Relaxed structures from a DFT study of these cases:
- H2 adsorbed on amorphous Si3N4 with 4.3 NH2 and 4.3 NH per nm², carrying the product of N-H* + RuCp2 → N-Ru(C5H5)* + CpH
- the reaction Ru(C5H5)* + H2 → RuH(C5H5)* + H* (with that H on an atom that held the fragment) on amorphous Si3N4 with 4.3 NH2 and 4.3 NH per nm², carrying the product of N-H* + RuCp2 → N-Ru(C5H5)* + CpH
- the reaction Ru(C5H5)* + H2 → RuH* + CpH on amorphous Si3N4 with 4.3 NH2 and 4.3 NH per nm², carrying the product of N-H* + RuCp2 → N-Ru(C5H5)* + CpH

They can include metastable forms and reference structures, such as a clean host or a free molecule. Learned potentials proposed many of the starting structures, and made any amorphous part.

A slab (C5H32N46RuSi31), relaxed in r2SCAN+rVV10 with the first 39 atoms held:
115
Lattice="10.7284 0 0 0.5929 10.8538 0 0 0 27.5" pbc="T T F"
H 2.188 4.547 6
H 5.754 2.33 6.18
H 10.494 4.26 6.169
H 3.997 7.335 6.398
H 6.981 8.052 6.418
H 3.483 2.948 6.589
H 6.258 10.457 6.727
H 5.228 4.858 6.786
Si 1.007 4.578 6.898
H 1.956 8.568 7.009
H 10.335 1.802 7.178
N 3.734 6.919 7.282
Si 5.192 1.868 7.478
N 3.711 2.662 7.536
N 8.811 6.255 7.483
H 2.967 10.382 7.474
N 5.474 0.144 7.553
H 8.732 0.884 7.606
H 11.187 8.916 7.608
N 0.959 6.191 7.706
Si 7.428 7.49 7.714
N 8.138 0.096 7.828
Si 4.791 5.75 7.882
Si 2.231 7.385 7.867
N 10.335 8.554 8.019
N 1.193 3.546 8.276
Si 10.277 6.88 8.401
N 3.258 10.443 8.433
Si 10.619 2.415 8.501
N 6.178 6.616 8.522
Si 6.696 0.455 8.708
N 6.376 2.136 8.84
Si 2.89 3.427 8.774
Si 9.291 9.658 8.783
Si 8.696 4.95 8.914
N 7.897 8.588 8.904
N 9.094 3.269 8.985
N 3.942 4.813 9.137
N 2.371 7.853 9.543
Si 2.248 0.79 9.619
N 0.52 1.118 9.562
Si 3.49 9.26 9.63
Si 7.5 3.034 9.831
N 9.803 5.964 9.78
N 7.27 4.74 9.876
N 3.064 2.259 9.997
N 4.984 8.628 10.011
Si 6.644 8.916 10.041
Si 6.439 6.204 10.211
N 9.642 10.447 10.353
N 7.101 10.53 10.352
Si 3.924 5.11 10.825
N 3.414 10.555 10.813
Si 10.519 0.248 10.92
Si 1.946 7.075 11.11
N 7.098 7.586 11.069
N 5.031 6.293 11.248
N 2.297 5.355 11.289
N 7.799 2.482 11.449
Si 10.016 5.739 11.436
Si 8.406 10.326 11.544
Si 3.647 2.456 11.619
N 4.629 3.8 11.597
Si 4.694 7.945 11.625
N 0.948 9.673 11.669
N 10.519 4.114 11.79
N 11.079 7.056 11.774
N 3.033 7.988 12.145
N 4.74 1.28 12.235
N 10.496 1.36 12.268
Si 9.445 2.767 12.269
Si 4.384 10.711 12.262
Si 1.431 4.244 12.372
Si 6.455 1.801 12.525
H 5.104 4.015 12.47
N 8.678 5.961 12.471
Si 10.636 8.562 12.505
N 2.219 2.707 12.581
Si 7.879 7.449 12.565
N 8.928 8.865 12.572
N 5.268 9.276 12.588
N 7.381 0.424 12.881
Si 2.159 9.357 12.86
H 8.599 5.316 13.248
Si 1.283 1.389 13.259
N 2.957 10.825 13.328
H 5.77 9.148 13.461
N 6.224 2.911 13.809
H 7.947 10.784 13.779
N 9.09 3.187 13.923
N 0.918 8.763 13.914
N 1.296 4.846 14.003
H 0.95 5.796 14.072
N 7.116 7.626 14.066
H 7.039 3.376 14.189
H 9.852 3.737 14.311
H 8.935 2.39 14.53
H 5.493 2.733 14.481
H 2.147 4.775 14.548
H 6.454 6.982 14.479
H 1.033 8.089 14.653
N 0.862 1.62 14.909
Ru 8.285 8.929 14.952
H 0.643 2.557 15.215
H 1.535 1.205 15.538
H 9.801 0.038 15.557
H 7.226 0.818 15.791
C 9.595 10.332 16.024
C 8.23 10.726 16.118
C 9.695 9.012 16.546
H 10.597 8.424 16.602
C 7.483 9.662 16.75
C 8.395 8.601 17.022
H 6.427 9.678 16.98
H 8.16 7.658 17.493

A slab (H28N46RuSi31), relaxed in r2SCAN+rVV10 with the first 39 atoms held:
106
Lattice="10.7284 0 0 0.5929 10.8538 0 0 0 27.5" pbc="T T F"
H 2.188 4.547 6
H 5.754 2.33 6.18
H 10.494 4.26 6.169
H 3.997 7.335 6.398
H 6.981 8.052 6.418
H 3.483 2.948 6.589
H 6.258 10.457 6.727
H 5.228 4.858 6.786
Si 1.007 4.578 6.898
H 1.956 8.568 7.009
H 10.335 1.802 7.178
N 3.734 6.919 7.282
Si 5.192 1.868 7.478
N 3.711 2.662 7.536
N 8.811 6.255 7.483
H 2.967 10.382 7.474
N 5.474 0.144 7.553
H 8.732 0.884 7.606
H 11.187 8.916 7.608
N 0.959 6.191 7.706
Si 7.428 7.49 7.714
N 8.138 0.096 7.828
Si 4.791 5.75 7.882
Si 2.231 7.385 7.867
N 10.335 8.554 8.019
N 1.193 3.546 8.276
Si 10.277 6.88 8.401
N 3.258 10.443 8.433
Si 10.619 2.415 8.501
N 6.178 6.616 8.522
Si 6.696 0.455 8.708
N 6.376 2.136 8.84
Si 2.89 3.427 8.774
Si 9.291 9.658 8.783
Si 8.696 4.95 8.914
N 7.897 8.588 8.904
N 9.094 3.269 8.985
N 3.942 4.813 9.137
N 2.371 7.853 9.543
Si 2.267 0.795 9.619
N 0.545 1.137 9.565
Si 3.487 9.26 9.628
Si 7.497 3.025 9.842
N 9.791 5.974 9.794
N 7.271 4.734 9.888
N 3.08 2.262 10.001
N 4.979 8.624 9.994
Si 6.633 8.915 10.035
Si 6.428 6.199 10.22
N 7.095 10.536 10.33
N 9.653 10.543 10.304
Si 3.925 5.098 10.823
N 3.43 10.555 10.81
Si 10.537 0.269 10.908
Si 1.972 7.061 11.105
N 7.036 7.598 11.096
N 5.013 6.289 11.244
N 2.301 5.344 11.27
N 7.8 2.43 11.463
Si 9.997 5.747 11.459
Si 8.416 10.396 11.473
Si 3.66 2.458 11.625
N 4.649 3.795 11.591
Si 4.705 7.948 11.622
N 0.96 9.688 11.654
N 10.515 4.127 11.834
N 0.394 7.02 11.79
N 3.033 8.005 12.137
N 4.756 1.275 12.236
N 10.494 1.366 12.271
Si 9.443 2.781 12.285
N 8.989 8.868 12.262
Si 4.4 10.709 12.262
Si 1.457 4.281 12.403
H 5.099 4.032 12.468
N 8.622 5.99 12.469
Si 10.693 8.526 12.464
Si 6.455 1.777 12.553
N 2.233 2.723 12.59
Si 7.895 7.531 12.563
N 5.249 9.27 12.608
Si 2.185 9.404 12.837
N 7.363 0.355 12.925
Si 1.286 1.419 13.23
N 2.378 0.018 13.305
H 8.647 5.399 13.295
H 5.925 9.129 13.373
H 7.564 10.544 13.591
N 6.209 2.871 13.836
N 9.017 3.185 13.921
N 1.537 4.975 13.978
N 0.986 8.814 13.963
H 1.015 5.825 14.141
N 7.359 8.168 14.068
H 6.927 3.492 14.173
Ru 9.353 8.8 14.316
H 8.578 2.425 14.43
H 5.385 2.813 14.411
H 9.86 3.428 14.433
H 9.735 7.304 14.487
H 1.249 8.021 14.536
H 1.4 4.324 14.74
N 0.794 1.811 14.843
H 7.016 7.534 14.783
H 10.716 1.283 15.153
H 1.536 1.653 15.515

A slab (H28N46RuSi31), relaxed in r2SCAN+rVV10 with the first 39 atoms held:
106
Lattice="10.7284 0 0 0.5929 10.8538 0 0 0 27.5" pbc="T T F"
H 2.188 4.547 6
H 5.754 2.33 6.18
H 10.494 4.26 6.169
H 3.997 7.335 6.398
H 6.981 8.052 6.418
H 3.483 2.948 6.589
H 6.258 10.457 6.727
H 5.228 4.858 6.786
Si 1.007 4.578 6.898
H 1.956 8.568 7.009
H 10.335 1.802 7.178
N 3.734 6.919 7.282
Si 5.192 1.868 7.478
N 3.711 2.662 7.536
N 8.811 6.255 7.483
H 2.967 10.382 7.474
N 5.474 0.144 7.553
H 8.732 0.884 7.606
H 11.187 8.916 7.608
N 0.959 6.191 7.706
Si 7.428 7.49 7.714
N 8.138 0.096 7.828
Si 4.791 5.75 7.882
Si 2.231 7.385 7.867
N 10.335 8.554 8.019
N 1.193 3.546 8.276
Si 10.277 6.88 8.401
N 3.258 10.443 8.433
Si 10.619 2.415 8.501
N 6.178 6.616 8.522
Si 6.696 0.455 8.708
N 6.376 2.136 8.84
Si 2.89 3.427 8.774
Si 9.291 9.658 8.783
Si 8.696 4.95 8.914
N 7.897 8.588 8.904
N 9.094 3.269 8.985
N 3.942 4.813 9.137
N 2.371 7.853 9.543
Si 2.271 0.798 9.618
N 0.556 1.143 9.566
Si 3.488 9.261 9.634
Si 7.496 3.029 9.836
N 9.803 5.96 9.778
N 7.268 4.738 9.877
N 3.085 2.263 10.002
N 4.982 8.638 10.038
Si 6.645 8.915 10.051
Si 6.421 6.193 10.223
N 7.095 10.541 10.323
N 9.66 10.586 10.276
Si 3.925 5.077 10.826
N 3.42 10.555 10.816
Si 10.536 0.276 10.904
Si 1.982 7.042 11.103
N 7.018 7.586 11.126
N 5.003 6.275 11.245
N 2.303 5.323 11.278
Si 10.03 5.711 11.427
N 7.789 2.462 11.457
Si 8.428 10.406 11.453
Si 3.656 2.44 11.632
N 4.648 3.777 11.599
Si 4.711 7.929 11.642
N 0.942 9.679 11.662
N 10.532 4.096 11.811
N 0.396 7.009 11.753
N 4.739 1.254 12.249
N 3.03 7.987 12.156
N 8.967 8.896 12.169
N 10.49 1.356 12.276
Si 9.434 2.771 12.28
Si 4.378 10.692 12.274
Si 1.457 4.25 12.41
N 8.659 5.962 12.421
Si 10.632 8.512 12.386
Si 6.45 1.778 12.55
H 5.095 4.014 12.479
Si 7.99 7.523 12.523
N 2.233 2.692 12.605
N 5.278 9.257 12.634
N 7.392 0.395 12.875
Si 2.137 9.355 12.851
Si 1.271 1.391 13.246
H 8.705 5.409 13.272
N 2.941 10.813 13.327
H 5.648 9.152 13.571
H 7.905 10.663 13.701
N 6.2 2.869 13.836
N 9.027 3.196 13.915
N 1.501 4.943 13.985
N 0.928 8.693 13.978
H 6.929 3.478 14.175
H 0.92 5.748 14.177
N 7.857 7.845 14.241
H 8.594 2.448 14.445
H 5.407 2.772 14.448
H 9.868 3.466 14.418
Ru 9.542 8.759 14.441
H 1.276 7.919 14.535
H 1.449 4.282 14.749
N 0.784 1.769 14.858
H 7.532 7.139 14.896
H 10.657 1.317 15.156
H 1.497 1.563 15.547
H 9.902 8.287 15.927

A slab (C5H32N46RuSi31), relaxed in r2SCAN+rVV10 with the first 39 atoms held:
115
Lattice="10.7284 0 0 0.5929 10.8538 0 0 0 27.5" pbc="T T F"
H 2.188 4.547 6
H 5.754 2.33 6.18
H 10.494 4.26 6.169
H 3.997 7.335 6.398
H 6.981 8.052 6.418
H 3.483 2.948 6.589
H 6.258 10.457 6.727
H 5.228 4.858 6.786
Si 1.007 4.578 6.898
H 1.956 8.568 7.009
H 10.335 1.802 7.178
N 3.734 6.919 7.282
Si 5.192 1.868 7.478
N 3.711 2.662 7.536
N 8.811 6.255 7.483
H 2.967 10.382 7.474
N 5.474 0.144 7.553
H 8.732 0.884 7.606
H 11.187 8.916 7.608
N 0.959 6.191 7.706
Si 7.428 7.49 7.714
N 8.138 0.096 7.828
Si 4.791 5.75 7.882
Si 2.231 7.385 7.867
N 10.335 8.554 8.019
N 1.193 3.546 8.276
Si 10.277 6.88 8.401
N 3.258 10.443 8.433
Si 10.619 2.415 8.501
N 6.178 6.616 8.522
Si 6.696 0.455 8.708
N 6.376 2.136 8.84
Si 2.89 3.427 8.774
Si 9.291 9.658 8.783
Si 8.696 4.95 8.914
N 7.897 8.588 8.904
N 9.094 3.269 8.985
N 3.942 4.813 9.137
N 2.371 7.853 9.543
Si 2.266 0.799 9.611
N 0.547 1.142 9.553
Si 3.475 9.263 9.641
Si 7.493 3.029 9.844
N 9.791 5.974 9.801
N 7.285 4.754 9.921
N 3.091 2.26 9.989
N 4.974 8.632 9.996
Si 6.623 8.928 10.008
Si 6.395 6.204 10.208
N 7.102 10.532 10.338
N 9.656 10.537 10.292
Si 3.904 5.087 10.824
N 3.411 10.567 10.811
Si 10.54 0.262 10.888
Si 1.984 7.071 11.12
N 6.971 7.617 11.11
N 4.996 6.275 11.234
N 2.282 5.339 11.268
N 7.773 2.465 11.464
Si 10.059 5.746 11.463
Si 8.439 10.326 11.477
Si 3.639 2.436 11.622
N 4.623 3.786 11.618
Si 4.757 7.945 11.639
N 0.97 9.669 11.6
N 10.508 4.111 11.824
N 0.397 7.039 11.798
N 3.067 8.016 12.139
N 4.731 1.252 12.231
N 10.479 1.338 12.256
Si 9.451 2.745 12.284
N 8.975 8.845 12.285
Si 4.345 10.7 12.281
Si 1.454 4.244 12.401
Si 10.645 8.575 12.422
Si 6.436 1.757 12.54
H 4.992 4.064 12.52
Si 7.889 7.547 12.537
N 2.2 2.674 12.556
H 8.081 5.263 12.577
N 8.747 6.036 12.604
N 5.227 9.272 12.689
Si 2.141 9.358 12.849
N 7.288 0.3 12.861
H 6.185 9.521 12.904
Si 1.263 1.378 13.264
N 2.93 10.821 13.33
H 8.184 10.844 13.772
N 6.216 2.75 13.921
N 9.119 3.03 13.939
N 0.851 8.814 13.876
N 1.574 4.901 13.981
N 7.148 7.392 14.047
H 6.761 3.57 14.139
H 0.971 5.676 14.221
H 9.089 3.995 14.267
H 8.434 2.468 14.422
H 5.309 2.759 14.361
H 6.465 8.001 14.474
H 0.945 8.112 14.594
H 1.561 4.2 14.712
N 0.859 1.703 14.893
H 10.648 2.042 15.05
Ru 8.502 6.324 14.977
H 1.134 0.993 15.554
H 10.429 4.252 15.989
H 0.397 6.837 16.218
C 9.782 5.06 16.292
C 10.14 6.43 16.385
H 7.822 4.033 16.611
C 8.397 4.949 16.608
C 8.987 7.171 16.831
C 7.904 6.252 16.984
H 8.953 8.236 17.008
H 6.903 6.485 17.313
